Relaxed surfaces of Cr2B (I4/mcm)

Miller indices refer to the conventional cell with roughly a = 5.2 Å, c = 4.3 Å. A slab's termination, or an adsorbate's site, needn't be the most stable one. Unless it was free, the lattice is the bulk crystal's, which may come from another functional.

A (211) slab (10 B and 20 Cr atoms), relaxed in r2SCAN:
30
Lattice="4.1895 0 0 -0.9628 6.5718 0 0 0 23.3324" pbc="T T F"
B 1.658 4.33 7.271
Cr 0.55 0.884 7.528
Cr -0.468 4.776 7.672
Cr 2.747 2.493 7.768
B 0.685 2.997 7.764
Cr 1.652 6.313 7.932
B 3.559 1.124 9.263
Cr 1.6 4.263 9.401
Cr 1.481 1.613 9.562
Cr -0.463 5.885 9.639
Cr 3.704 3.226 9.905
B 1.638 6.347 10.1
B 0.488 4.668 11.235
Cr 3.643 1.203 11.37
Cr 1.583 2.862 11.679
Cr 2.606 5.078 11.653
Cr 1.51 0.165 11.963
B 3.701 3.272 12.097
B 2.551 1.594 13.233
Cr 0.485 4.714 13.427
Cr 0.463 2.056 13.693
Cr 2.709 6.327 13.77
Cr 2.589 3.677 13.932
B 1.593 0.245 14.069
Cr 2.538 1.627 15.4
B -0.685 4.943 15.569
Cr 1.442 5.447 15.564
Cr 0.468 3.164 15.66
Cr 0.413 0.485 15.804
B 2.531 3.611 16.061

A (211) slab with H added as an adsorbate (20 B, 40 Cr and 1 H atoms), relaxed in r2SCAN with the first 32 atoms held:
61
Lattice="3.2267 6.5718 0 -5.1522 6.5718 0 0 0 23.3324" pbc="T T F"
B -2.531 4.33 6.021
B 1.658 4.33 6.021
Cr -4.603 7.455 6.278
Cr -0.413 7.455 6.278
Cr -0.468 4.776 6.422
Cr -1.431 11.348 6.422
Cr -1.442 2.493 6.518
B 0.685 2.997 6.514
Cr -2.405 9.065 6.518
B -0.278 9.569 6.514
Cr -2.538 6.313 6.682
Cr 1.652 6.313 6.682
B -0.631 1.124 8.013
B -1.593 7.696 8.013
Cr -2.589 4.263 8.151
Cr 1.6 4.263 8.151
Cr -3.671 8.185 8.312
Cr 0.518 8.185 8.312
Cr -0.463 5.885 8.389
Cr -1.426 12.457 8.389
Cr -0.485 3.226 8.655
Cr -1.448 9.798 8.655
B -2.551 6.347 8.85
B 1.638 6.347 8.85
B 0.488 4.668 9.985
B -0.474 11.24 9.985
Cr -0.547 1.203 10.12
Cr -1.51 7.775 10.12
Cr -1.583 5.078 10.403
Cr -3.569 9.434 10.429
Cr 0.62 9.434 10.429
Cr -2.546 11.65 10.403
Cr -3.639 6.736 10.718
Cr 0.549 6.735 10.712
B -0.489 3.27 10.845
B -1.45 9.844 10.848
B -2.602 8.167 11.997
B 1.587 8.163 11.981
Cr 0.487 4.712 12.169
Cr -0.477 11.282 12.177
Cr 0.463 2.053 12.44
Cr -0.5 8.624 12.448
Cr -1.487 6.319 12.497
Cr 2.708 6.325 12.519
Cr -1.603 3.675 12.681
Cr -2.564 10.251 12.682
B -3.557 6.811 12.826
B 0.623 6.812 12.823
Cr 1.577 8.189 14.148
Cr -2.623 8.192 14.174
B -0.672 4.936 14.286
Cr 1.45 5.444 14.311
Cr -2.724 5.464 14.344
B -1.629 11.523 14.318
Cr 0.478 3.163 14.41
Cr -0.485 9.742 14.398
Cr -4.769 7.072 14.548
Cr -0.526 7.039 14.58
B -1.649 3.608 14.801
B -2.608 10.186 14.802
H -2.187 6.956 15.395

A (211) slab with H added as an adsorbate (20 B, 40 Cr and 1 H atoms), relaxed in r2SCAN with the first 32 atoms held:
61
Lattice="3.2267 6.5718 0 -5.1522 6.5718 0 0 0 23.3324" pbc="T T F"
B -2.531 4.33 6.021
B 1.658 4.33 6.021
Cr -4.603 7.455 6.278
Cr -0.413 7.455 6.278
Cr -0.468 4.776 6.422
Cr -1.431 11.348 6.422
Cr -1.442 2.493 6.518
B 0.685 2.997 6.514
Cr -2.405 9.065 6.518
B -0.278 9.569 6.514
Cr -2.538 6.313 6.682
Cr 1.652 6.313 6.682
B -0.631 1.124 8.013
B -1.593 7.696 8.013
Cr -2.589 4.263 8.151
Cr 1.6 4.263 8.151
Cr -3.671 8.185 8.312
Cr 0.518 8.185 8.312
Cr -0.463 5.885 8.389
Cr -1.426 12.457 8.389
Cr -0.485 3.226 8.655
Cr -1.448 9.798 8.655
B -2.551 6.347 8.85
B 1.638 6.347 8.85
B 0.488 4.668 9.985
B -0.474 11.24 9.985
Cr -0.547 1.203 10.12
Cr -1.51 7.775 10.12
Cr -1.583 5.078 10.403
Cr -3.569 9.434 10.429
Cr 0.62 9.434 10.429
Cr -2.546 11.65 10.403
Cr -3.641 6.734 10.712
Cr 0.55 6.735 10.715
B -0.488 3.272 10.844
B -1.449 9.841 10.846
B -2.602 8.162 11.985
B 1.588 8.166 11.992
Cr 0.483 4.708 12.175
Cr -0.478 11.285 12.173
Cr 0.46 2.052 12.44
Cr -1.483 6.324 12.52
Cr 2.705 6.318 12.512
Cr -0.501 8.622 12.453
Cr -1.602 3.677 12.68
Cr -2.558 10.244 12.681
B -3.566 6.813 12.82
B 0.63 6.811 12.814
Cr -2.636 8.2 14.154
Cr 1.587 8.186 14.165
B -0.681 4.944 14.315
Cr -2.739 5.452 14.311
Cr 1.442 5.463 14.34
B -1.648 11.523 14.303
Cr 0.47 3.174 14.401
Cr -0.502 9.741 14.405
Cr -4.706 7.062 14.577
Cr -0.552 7.057 14.562
B -1.658 3.608 14.8
B -2.622 10.193 14.802
H 1.127 6.956 15.406

A (211) slab with Cl added as an adsorbate (20 B, 1 Cl and 40 Cr atoms), relaxed in r2SCAN with the first 32 atoms held:
61
Lattice="3.2267 6.5718 0 -5.1522 6.5718 0 0 0 23.3324" pbc="T T F"
B -2.531 4.33 6.021
B 1.658 4.33 6.021
Cr -4.603 7.455 6.278
Cr -0.413 7.455 6.278
Cr -0.468 4.776 6.422
Cr -1.431 11.348 6.422
Cr -1.442 2.493 6.518
B 0.685 2.997 6.514
Cr -2.405 9.065 6.518
B -0.278 9.569 6.514
Cr -2.538 6.313 6.682
Cr 1.652 6.313 6.682
B -0.631 1.124 8.013
B -1.593 7.696 8.013
Cr -2.589 4.263 8.151
Cr 1.6 4.263 8.151
Cr -3.671 8.185 8.312
Cr 0.518 8.185 8.312
Cr -0.463 5.885 8.389
Cr -1.426 12.457 8.389
Cr -0.485 3.226 8.655
Cr -1.448 9.798 8.655
B -2.551 6.347 8.85
B 1.638 6.347 8.85
B 0.488 4.668 9.985
B -0.474 11.24 9.985
Cr -0.547 1.203 10.12
Cr -1.51 7.775 10.12
Cr -1.583 5.078 10.403
Cr -3.569 9.434 10.429
Cr 0.62 9.434 10.429
Cr -2.546 11.65 10.403
Cr -3.637 6.735 10.718
Cr 0.552 6.733 10.728
B -0.489 3.267 10.846
B -1.45 9.84 10.842
B -2.605 8.167 11.988
B 1.584 8.171 11.992
Cr 0.479 4.714 12.157
Cr -0.473 11.286 12.16
Cr 0.459 2.049 12.452
Cr -1.49 6.336 12.504
Cr 2.696 6.319 12.504
Cr -0.499 8.621 12.451
Cr -1.606 3.682 12.681
Cr -2.562 10.249 12.671
B -3.583 6.816 12.841
B 0.618 6.806 12.857
Cr -2.609 8.191 14.156
Cr 1.588 8.236 14.152
B -1.617 11.516 14.238
B -0.669 4.992 14.252
Cr 1.474 5.426 14.335
Cr -2.735 5.482 14.312
Cr 0.491 3.215 14.382
Cr -0.491 9.755 14.398
Cr -4.715 7.056 14.645
Cr -0.552 7.101 14.631
B -1.649 3.664 14.782
B -2.583 10.176 14.789
Cl 1.712 6.957 16.133

A (211) slab with Cl added as an adsorbate (20 B, 1 Cl and 40 Cr atoms), relaxed in r2SCAN with the first 32 atoms held:
61
Lattice="3.2267 6.5718 0 -5.1522 6.5718 0 0 0 23.3324" pbc="T T F"
B -2.531 4.33 6.021
B 1.658 4.33 6.021
Cr -4.603 7.455 6.278
Cr -0.413 7.455 6.278
Cr -0.468 4.776 6.422
Cr -1.431 11.348 6.422
Cr -1.442 2.493 6.518
B 0.685 2.997 6.514
Cr -2.405 9.065 6.518
B -0.278 9.569 6.514
Cr -2.538 6.313 6.682
Cr 1.652 6.313 6.682
B -0.631 1.124 8.013
B -1.593 7.696 8.013
Cr -2.589 4.263 8.151
Cr 1.6 4.263 8.151
Cr -3.671 8.185 8.312
Cr 0.518 8.185 8.312
Cr -0.463 5.885 8.389
Cr -1.426 12.457 8.389
Cr -0.485 3.226 8.655
Cr -1.448 9.798 8.655
B -2.551 6.347 8.85
B 1.638 6.347 8.85
B 0.488 4.668 9.985
B -0.474 11.24 9.985
Cr -0.547 1.203 10.12
Cr -1.51 7.775 10.12
Cr -1.583 5.078 10.403
Cr -3.569 9.434 10.429
Cr 0.62 9.434 10.429
Cr -2.546 11.65 10.403
Cr -3.629 6.737 10.721
Cr 0.544 6.736 10.703
B -0.491 3.269 10.843
B -1.444 9.842 10.847
B -2.603 8.158 12.021
B 1.585 8.165 11.962
Cr 0.485 4.707 12.159
Cr -0.481 11.283 12.182
Cr 0.462 2.05 12.432
Cr -1.485 6.334 12.512
Cr 2.708 6.322 12.497
Cr -0.499 8.621 12.465
Cr -1.614 3.683 12.67
Cr -2.563 10.229 12.678
B -3.556 6.823 12.84
B 0.628 6.807 12.795
Cr 1.607 8.188 14.104
B -0.678 4.945 14.243
Cr -2.685 8.198 14.24
Cr -2.745 5.401 14.298
Cr 1.437 5.49 14.305
B -1.646 11.535 14.31
Cr 0.47 3.177 14.391
Cr -0.522 9.74 14.474
Cr -0.411 7.018 14.628
Cr -4.758 7.078 14.563
B -1.641 3.608 14.792
B -2.675 10.256 14.764
Cl -1.321 8.234 16.26

A (211) slab (20 B and 40 Cr atoms), relaxed in r2SCAN with the first 32 atoms held:
60
Lattice="3.2267 6.5718 0 -5.1522 6.5718 0 0 0 23.3324" pbc="T T F"
B -2.531 4.33 6.021
B 1.658 4.33 6.021
Cr -4.603 7.455 6.278
Cr -0.413 7.455 6.278
Cr -0.468 4.776 6.422
Cr -1.431 11.348 6.422
Cr -1.442 2.493 6.518
B 0.685 2.997 6.514
Cr -2.405 9.065 6.518
B -0.278 9.569 6.514
Cr -2.538 6.313 6.682
Cr 1.652 6.313 6.682
B -0.631 1.124 8.013
B -1.593 7.696 8.013
Cr -2.589 4.263 8.151
Cr 1.6 4.263 8.151
Cr -3.671 8.185 8.312
Cr 0.518 8.185 8.312
Cr -0.463 5.885 8.389
Cr -1.426 12.457 8.389
Cr -0.485 3.226 8.655
Cr -1.448 9.798 8.655
B -2.551 6.347 8.85
B 1.638 6.347 8.85
B 0.488 4.668 9.985
B -0.474 11.24 9.985
Cr -0.547 1.203 10.12
Cr -1.51 7.775 10.12
Cr -1.583 5.078 10.403
Cr -3.569 9.434 10.429
Cr 0.62 9.434 10.429
Cr -2.546 11.65 10.403
Cr -3.641 6.735 10.712
Cr 0.548 6.735 10.712
B -0.489 3.271 10.846
B -1.452 9.843 10.846
B -2.601 8.165 11.983
B 1.589 8.164 11.983
Cr 0.484 4.713 12.177
Cr -0.479 11.285 12.177
Cr 0.463 2.054 12.443
Cr -0.5 8.626 12.442
Cr -1.481 6.327 12.522
Cr 2.709 6.327 12.522
Cr -1.602 3.677 12.68
Cr -2.565 10.25 12.681
B -3.56 6.815 12.818
B 0.63 6.815 12.818
Cr -2.616 8.197 14.152
Cr 1.572 8.198 14.152
B -0.688 4.941 14.32
Cr -2.75 5.445 14.315
Cr 1.44 5.445 14.315
B -1.651 11.512 14.321
Cr 0.465 3.161 14.411
Cr -0.498 9.734 14.412
Cr -4.739 7.055 14.556
Cr -0.551 7.055 14.555
B -1.661 3.607 14.808
B -2.624 10.179 14.808

A (101) slab with H added as an adsorbate (18 B, 36 Cr and 1 H atoms), relaxed in r2SCAN with the first 27 atoms held:
55
Lattice="-5.265 4.0491 0 -2.0383 -8.0981 0 0 0 22.9914" pbc="T T F"
Cr -3.458 -5.762 6.066
Cr -4.534 -1.713 6.066
Cr -5.609 2.337 6.066
B -5.564 -5.374 6.214
B -1.374 -5.374 6.214
B -2.45 -1.325 6.214
Cr -6.704 -3.447 6.49
Cr -2.514 -3.447 6.49
Cr -3.59 0.603 6.49
Cr -4.591 -3.925 7.48
Cr -5.666 0.124 7.48
Cr -1.477 0.124 7.48
B -5.734 -2.049 7.771
B -1.544 -2.049 7.771
B -2.62 2 7.771
Cr -2.544 -5.588 8.068
Cr -3.62 -1.539 8.068
Cr -4.695 2.51 8.068
Cr -6.69 -3.432 9.141
Cr -2.5 -3.432 9.141
Cr -3.576 0.617 9.141
B -4.584 -2.927 9.47
B -5.66 1.122 9.47
B -1.47 1.122 9.47
Cr -4.601 -5.077 9.696
Cr -5.677 -1.028 9.696
Cr -1.487 -1.028 9.696
Cr -2.477 -5.59 10.8
Cr -3.55 -1.537 10.802
Cr -4.627 2.507 10.797
B -2.497 -7.738 11.016
B -3.577 -3.691 11.005
B -4.65 0.361 11.014
Cr -5.659 -3.185 11.345
Cr -1.465 -3.197 11.34
Cr -2.54 0.859 11.358
Cr -4.525 -5.072 12.431
Cr -5.602 -1.037 12.427
Cr -1.424 -1.027 12.422
B -6.598 -4.563 12.727
B -2.404 -4.579 12.739
B -3.504 -0.527 12.767
Cr -2.484 -6.749 13.005
Cr -3.529 -2.699 12.967
Cr -4.647 1.357 13.011
Cr -5.576 -3.157 14.046
Cr -1.418 -3.153 13.996
Cr -2.521 0.893 13.998
B -1.528 -5.276 14.24
B -2.568 -1.244 14.252
B -3.669 2.797 14.262
Cr -3.628 -4.913 14.445
Cr -0.5 -0.851 14.433
Cr -4.686 -1.04 14.496
H -4.877 -2.514 15.487

A (101) slab with Cl added as an adsorbate (18 B, 1 Cl and 36 Cr atoms), relaxed in r2SCAN with the first 27 atoms held:
55
Lattice="-5.265 4.0491 0 -2.0383 -8.0981 0 0 0 22.9914" pbc="T T F"
Cr -3.458 -5.762 6.066
Cr -4.534 -1.713 6.066
Cr -5.609 2.337 6.066
B -5.564 -5.374 6.214
B -1.374 -5.374 6.214
B -2.45 -1.325 6.214
Cr -6.704 -3.447 6.49
Cr -2.514 -3.447 6.49
Cr -3.59 0.603 6.49
Cr -4.591 -3.925 7.48
Cr -5.666 0.124 7.48
Cr -1.477 0.124 7.48
B -5.734 -2.049 7.771
B -1.544 -2.049 7.771
B -2.62 2 7.771
Cr -2.544 -5.588 8.068
Cr -3.62 -1.539 8.068
Cr -4.695 2.51 8.068
Cr -6.69 -3.432 9.141
Cr -2.5 -3.432 9.141
Cr -3.576 0.617 9.141
B -4.584 -2.927 9.47
B -5.66 1.122 9.47
B -1.47 1.122 9.47
Cr -4.601 -5.077 9.696
Cr -5.677 -1.028 9.696
Cr -1.487 -1.028 9.696
Cr -2.476 -5.594 10.799
Cr -3.556 -1.539 10.812
Cr -4.623 2.516 10.798
B -2.499 -7.741 11.016
B -3.572 -3.688 11.016
B -4.656 0.363 10.983
Cr -1.464 -3.187 11.345
Cr -2.543 0.844 11.346
Cr -5.654 -3.185 11.359
Cr -4.528 -5.073 12.421
Cr -1.416 -1.052 12.429
Cr -5.6 -1.007 12.415
B -2.407 -4.559 12.732
B -6.613 -4.576 12.766
B -3.487 -0.543 12.768
Cr -4.594 1.358 12.928
Cr -2.489 -6.752 13.009
Cr -3.573 -2.701 13.02
Cr -5.613 -3.158 14.006
Cr -1.402 -3.186 14.049
Cr -2.477 0.895 13.998
B -5.672 -5.296 14.238
B -1.493 -5.328 14.2
B -2.603 -1.231 14.245
Cr -3.599 -4.963 14.446
Cr -0.471 -0.995 14.508
Cr -4.702 -0.708 14.521
Cl -5.585 1.073 16.094

A (101) slab with Cl added as an adsorbate (18 B, 1 Cl and 36 Cr atoms), relaxed in r2SCAN with the first 27 atoms held:
55
Lattice="-5.265 4.0491 0 -2.0383 -8.0981 0 0 0 22.9914" pbc="T T F"
Cr -3.458 -5.762 6.066
Cr -4.534 -1.713 6.066
Cr -5.609 2.337 6.066
B -5.564 -5.374 6.214
B -1.374 -5.374 6.214
B -2.45 -1.325 6.214
Cr -6.704 -3.447 6.49
Cr -2.514 -3.447 6.49
Cr -3.59 0.603 6.49
Cr -4.591 -3.925 7.48
Cr -5.666 0.124 7.48
Cr -1.477 0.124 7.48
B -5.734 -2.049 7.771
B -1.544 -2.049 7.771
B -2.62 2 7.771
Cr -2.544 -5.588 8.068
Cr -3.62 -1.539 8.068
Cr -4.695 2.51 8.068
Cr -6.69 -3.432 9.141
Cr -2.5 -3.432 9.141
Cr -3.576 0.617 9.141
B -4.584 -2.927 9.47
B -5.66 1.122 9.47
B -1.47 1.122 9.47
Cr -4.601 -5.077 9.696
Cr -5.677 -1.028 9.696
Cr -1.487 -1.028 9.696
Cr -2.481 -5.587 10.803
Cr -3.551 -1.541 10.791
Cr -4.623 2.508 10.805
B -2.502 -7.736 11.008
B -3.579 -3.686 10.997
B -4.647 0.367 11.012
Cr -5.655 -3.19 11.345
Cr -1.467 -3.194 11.349
Cr -2.539 0.866 11.351
Cr -4.524 -5.084 12.393
Cr -1.397 -1.058 12.424
Cr -5.604 -1.016 12.413
B -6.568 -4.583 12.743
B -3.478 -0.521 12.709
B -2.423 -4.599 12.77
Cr -2.488 -6.781 13.02
Cr -3.561 -2.694 12.986
Cr -4.646 1.343 13.028
Cr -5.562 -3.193 14.021
Cr -2.484 0.878 13.994
Cr -1.536 -3.223 14.132
B -1.464 -5.385 14.18
B -5.64 -5.317 14.235
B -2.573 -1.228 14.223
Cr -4.674 -0.82 14.412
Cr -0.484 -0.842 14.434
Cr -3.566 -4.917 14.556
Cl -2.712 -3.626 16.255

A (101) slab (18 B and 36 Cr atoms), relaxed in r2SCAN with the first 27 atoms held:
54
Lattice="-5.265 4.0491 0 -2.0383 -8.0981 0 0 0 22.9914" pbc="T T F"
Cr -3.458 -5.762 6.066
Cr -4.534 -1.713 6.066
Cr -5.609 2.337 6.066
B -5.564 -5.374 6.214
B -1.374 -5.374 6.214
B -2.45 -1.325 6.214
Cr -6.704 -3.447 6.49
Cr -2.514 -3.447 6.49
Cr -3.59 0.603 6.49
Cr -4.591 -3.925 7.48
Cr -5.666 0.124 7.48
Cr -1.477 0.124 7.48
B -5.734 -2.049 7.771
B -1.544 -2.049 7.771
B -2.62 2 7.771
Cr -2.544 -5.588 8.068
Cr -3.62 -1.539 8.068
Cr -4.695 2.51 8.068
Cr -6.69 -3.432 9.141
Cr -2.5 -3.432 9.141
Cr -3.576 0.617 9.141
B -4.584 -2.927 9.47
B -5.66 1.122 9.47
B -1.47 1.122 9.47
Cr -4.601 -5.077 9.696
Cr -5.677 -1.028 9.696
Cr -1.487 -1.028 9.696
Cr -2.476 -5.59 10.796
Cr -3.551 -1.542 10.796
Cr -4.627 2.508 10.796
B -2.493 -7.74 11.022
B -3.568 -3.69 11.021
B -4.643 0.357 11.021
Cr -5.651 -3.186 11.351
Cr -1.462 -3.186 11.351
Cr -2.538 0.863 11.351
Cr -4.531 -5.08 12.423
Cr -5.608 -1.031 12.423
Cr -1.418 -1.032 12.423
B -6.607 -4.57 12.723
B -2.418 -4.57 12.721
B -3.494 -0.52 12.717
Cr -2.485 -6.744 13.013
Cr -3.562 -2.694 13.014
Cr -4.634 1.355 13.011
Cr -5.635 -3.174 14.003
Cr -1.444 -3.172 14.001
Cr -2.521 0.874 14.002
B -1.512 -5.293 14.274
B -2.586 -1.248 14.28
B -3.66 2.801 14.275
Cr -3.617 -4.91 14.429
Cr -4.693 -0.854 14.425
Cr -0.503 -0.867 14.426

A (101) slab (10 B and 20 Cr atoms), relaxed in r2SCAN:
30
Lattice="4.1895 0 0 -1.0756 4.0491 0 0 0 29.5213" pbc="T T F"
Cr 2.764 2.342 7.316
B 0.658 2.729 7.459
Cr 0.596 0.61 7.742
Cr 2.709 0.129 8.726
B 1.568 2.005 9.023
Cr -0.509 2.519 9.313
Cr 0.611 0.622 10.389
B 2.716 1.134 10.712
Cr 1.624 3.029 10.945
Cr -0.442 2.512 12.047
B 3.734 0.357 12.26
Cr 1.652 0.866 12.593
Cr 1.686 3.018 13.657
B -0.395 3.526 13.995
Cr 3.778 1.367 14.206
Cr 1.712 0.854 15.315
B 0.62 2.744 15.526
Cr 2.73 3.252 15.864
Cr -0.351 1.355 16.928
B 1.757 1.864 17.262
Cr 0.668 3.759 17.475
Cr 2.791 3.241 18.576
B 2.774 1.088 18.809
Cr 0.69 1.599 19.132
Cr 0.735 3.751 20.209
B 3.923 0.217 20.499
Cr 2.782 2.092 20.796
Cr 0.705 1.612 21.78
B -0.432 3.541 22.063
Cr 1.651 3.928 22.206

A (211) slab (12 B and 24 Cr atoms), relaxed in r2SCAN:
36
Lattice="4.1895 0 0 -0.9628 6.5718 0 0 0 25.344" pbc="T T F"
B 1.655 4.334 7.266
Cr 0.547 0.884 7.53
Cr -0.468 4.778 7.673
Cr 2.745 2.494 7.768
B 0.684 2.998 7.758
Cr 1.649 6.314 7.936
B 3.554 1.124 9.265
Cr 1.604 4.262 9.394
Cr 1.479 1.616 9.562
Cr -0.468 5.892 9.641
Cr 3.71 3.225 9.904
B 1.631 6.337 10.114
B 0.501 4.684 11.205
Cr 3.631 1.212 11.367
Cr 1.584 2.869 11.685
Cr 2.617 5.083 11.663
Cr 1.508 0.172 11.981
B 3.699 3.272 12.101
B 2.529 1.611 13.243
Cr 0.53 4.711 13.363
Cr 0.454 2.013 13.659
Cr 2.648 6.371 13.681
Cr 2.597 3.67 13.977
B 1.537 0.198 14.139
B -0.556 5.117 15.23
Cr 2.518 1.657 15.44
Cr 1.543 5.563 15.703
Cr 0.56 3.266 15.782
Cr 0.434 0.62 15.95
B 2.673 3.759 16.079
Cr -0.573 5.14 17.408
B 1.355 1.884 17.586
Cr 3.483 2.389 17.576
Cr 2.506 0.105 17.671
Cr 1.491 3.998 17.814
B 0.384 0.548 18.078

A (001) slab (10 B and 20 Cr atoms), relaxed in r2SCAN with the first 12 atoms held:
30
Lattice="5.108 0 0 0 5.108 0 0 0 23.8324" pbc="T T F"
Cr 1.706 0.848 10.324
Cr 4.26 1.706 10.324
Cr 0.848 3.402 10.324
Cr 3.402 4.26 10.324
B 0 0 11.386
B 2.554 2.554 11.386
Cr 3.402 0.848 12.447
Cr 0.848 1.706 12.447
Cr 4.26 3.402 12.447
Cr 1.706 4.26 12.447
B 0 0 13.508
B 2.554 2.554 13.508
B 0 0 7.49
B 2.554 2.554 7.49
Cr 3.399 0.845 8.209
Cr 0.845 1.709 8.209
Cr 4.263 3.399 8.209
Cr 1.709 4.263 8.209
B 0 0 9.31
B 2.554 2.554 9.31
Cr 1.693 0.861 14.588
Cr 4.247 1.693 14.588
Cr 0.861 3.415 14.588
Cr 3.415 4.247 14.588
B 0 0 15.63
B 2.554 2.554 15.63
Cr 3.432 0.878 16.619
Cr 0.878 1.676 16.619
Cr 4.23 3.432 16.619
Cr 1.676 4.23 16.619

A (112) slab (12 B and 24 Cr atoms), relaxed in r2SCAN:
36
Lattice="4.1895 0 0 0 7.2237 0 0 0 24.6452" pbc="T T F"
Cr 0.603 1.806 7.331
B 1.735 0.029 7.83
B 1.735 3.583 7.83
Cr 3.819 4.185 7.856
Cr 3.819 6.651 7.856
Cr 2.751 1.806 8.361
Cr 1.641 5.418 8.836
Cr 0.587 0.59 9.6
Cr 0.587 3.022 9.6
B 2.662 3.621 9.567
B 2.662 7.214 9.567
Cr 3.756 5.418 10.173
Cr 2.717 1.806 10.798
B 3.77 3.627 11.435
Cr 1.678 4.234 11.403
Cr 1.678 6.601 11.403
B 3.77 7.209 11.435
Cr 0.637 1.806 11.99
Cr 3.778 5.418 12.655
B 0.646 0.015 13.21
Cr 2.738 0.622 13.242
Cr 2.738 2.989 13.242
B 0.646 3.597 13.21
Cr 1.698 5.418 13.847
Cr 0.659 1.806 14.472
Cr 3.828 4.202 15.046
Cr 3.828 6.634 15.046
B 1.753 0.009 15.078
B 1.753 3.602 15.078
Cr 2.774 1.806 15.809
Cr 1.664 5.418 16.284
Cr 0.596 0.573 16.789
Cr 0.596 3.039 16.789
B 2.68 3.641 16.815
B 2.68 7.195 16.815
Cr 3.812 5.418 17.314

A (110) slab (8 B and 16 Cr atoms), relaxed in r2SCAN with the first 9 atoms held:
24
Lattice="4.1895 0 0 -2.0383 3.6602 0 0 0 27.5288" pbc="T T F"
Cr -0.481 2.745 11.951
B 0.538 0.915 12.558
B 1.613 2.745 12.558
Cr 2.633 0.915 13.165
Cr 0.552 2.138 14.364
Cr -1.515 3.353 14.364
Cr 2.633 0.915 15.562
B 0.538 0.915 16.17
B 1.613 2.745 16.17
Cr 0.532 2.15 7.264
Cr -1.495 3.341 7.264
Cr 2.633 0.915 8.157
B 0.538 0.915 8.975
B 1.613 2.745 8.975
Cr -0.481 2.745 9.561
Cr 3.649 0.318 10.751
Cr 1.616 1.513 10.751
Cr -0.481 2.745 16.8
Cr 3.664 0.309 17.964
Cr 1.601 1.521 17.964
Cr -0.481 2.745 19.217
B 0.538 0.915 19.758
B 1.613 2.745 19.758
Cr 2.633 0.915 20.206

A (312) slab (16 B and 32 Cr atoms), relaxed in r2SCAN:
48
Lattice="4.1895 0 0 0.1128 10.2845 0 0 0 24.5635" pbc="T T F"
B 2.764 8.319 7.224
Cr 0.636 8.843 7.617
Cr 2.605 0.091 7.685
B 1.786 7.141 8.033
Cr 3.846 6.643 8.111
Cr 1.632 5.005 8.199
B 3.59 1.867 8.529
Cr 1.552 2.381 8.83
Cr 3.706 3.991 8.84
Cr 0.516 0.171 9.203
Cr 2.697 8.796 9.306
B 2.619 0.688 9.712
B 0.46 5.632 9.846
Cr 2.57 6.188 10.041
Cr 0.622 7.831 10.042
Cr 3.636 2.313 10.645
Cr 1.578 3.941 10.576
B 3.687 4.498 10.936
B 1.588 9.54 11.01
Cr 1.504 1.418 11.424
Cr 3.71 10 11.408
Cr 0.534 6.155 11.885
Cr 2.68 7.837 11.85
B 0.61 8.319 12.171
B 2.504 3.063 12.393
Cr 0.434 3.545 12.713
Cr 2.58 5.227 12.678
Cr 1.609 9.964 13.14
Cr 3.593 1.382 13.156
B 1.526 1.842 13.554
B 3.617 6.884 13.628
Cr 3.667 9.069 13.918
Cr 1.536 7.441 13.987
Cr 2.492 3.551 14.521
Cr 0.544 5.194 14.523
B 2.653 5.75 14.718
B 0.382 0.41 14.852
Cr 0.417 2.586 15.258
Cr 2.485 0.927 15.36
Cr 3.598 7.392 15.724
Cr 1.562 9.001 15.734
B 3.713 9.515 16.034
Cr 1.482 6.377 16.364
B 1.328 4.242 16.53
Cr 3.458 4.739 16.452
Cr 0.396 1.007 16.878
Cr 2.478 2.539 16.947
B 0.35 3.064 17.34

A (332) slab (20 B and 40 Cr atoms), relaxed in r2SCAN:
60
Lattice="7.2237 0 0 0 7.3212 0 0 0 23.7143" pbc="T T F"
Cr 5.418 3.958 7.198
Cr 5.418 1.582 7.285
B 3.672 2.731 7.268
B 7.164 2.731 7.268
Cr 4.382 6.466 7.317
Cr 6.454 6.466 7.317
B 0.121 1.071 7.905
B 3.491 1.071 7.905
Cr 1.806 2.322 8.199
Cr 0.561 4.526 8.159
Cr 3.051 4.526 8.159
Cr 1.806 6.99 8.278
Cr 5.418 0.264 9.215
Cr 5.418 5.024 9.217
Cr 4.238 2.671 9.316
Cr 6.598 2.671 9.316
B 3.647 6.244 9.307
B 7.189 6.244 9.307
Cr 0.604 0.828 10.206
Cr 3.008 0.828 10.206
Cr 1.806 3.259 10.256
B 0.006 4.533 10.27
B 3.606 4.533 10.27
Cr 1.806 5.719 10.271
Cr 5.418 1.421 11.342
B 3.613 2.584 11.389
B 7.222 2.584 11.389
Cr 5.418 3.86 11.361
Cr 4.222 6.314 11.354
Cr 6.614 6.314 11.354
B 0.001 0.85 12.325
B 3.61 0.85 12.325
Cr 1.806 2.014 12.372
Cr 0.61 4.442 12.361
Cr 3.002 4.442 12.361
Cr 1.806 6.896 12.353
Cr 5.418 5.037 13.443
B 3.617 6.222 13.445
B 7.218 6.222 13.445
Cr 5.418 0.176 13.458
Cr 4.215 2.607 13.509
Cr 6.62 2.607 13.509
Cr 0.626 0.763 14.398
Cr 2.986 0.763 14.398
B 0.035 4.512 14.407
B 3.577 4.512 14.407
Cr 1.806 3.17 14.5
Cr 1.806 5.732 14.498
Cr 5.418 3.766 15.436
Cr 5.418 1.113 15.516
Cr 4.173 6.23 15.556
Cr 6.662 6.23 15.556
B 3.732 2.364 15.809
B 7.103 2.364 15.809
B 0.06 0.704 16.446
B 3.552 0.704 16.446
Cr 1.806 1.853 16.43
Cr 0.77 4.29 16.397
Cr 2.842 4.29 16.397
Cr 1.806 6.798 16.516
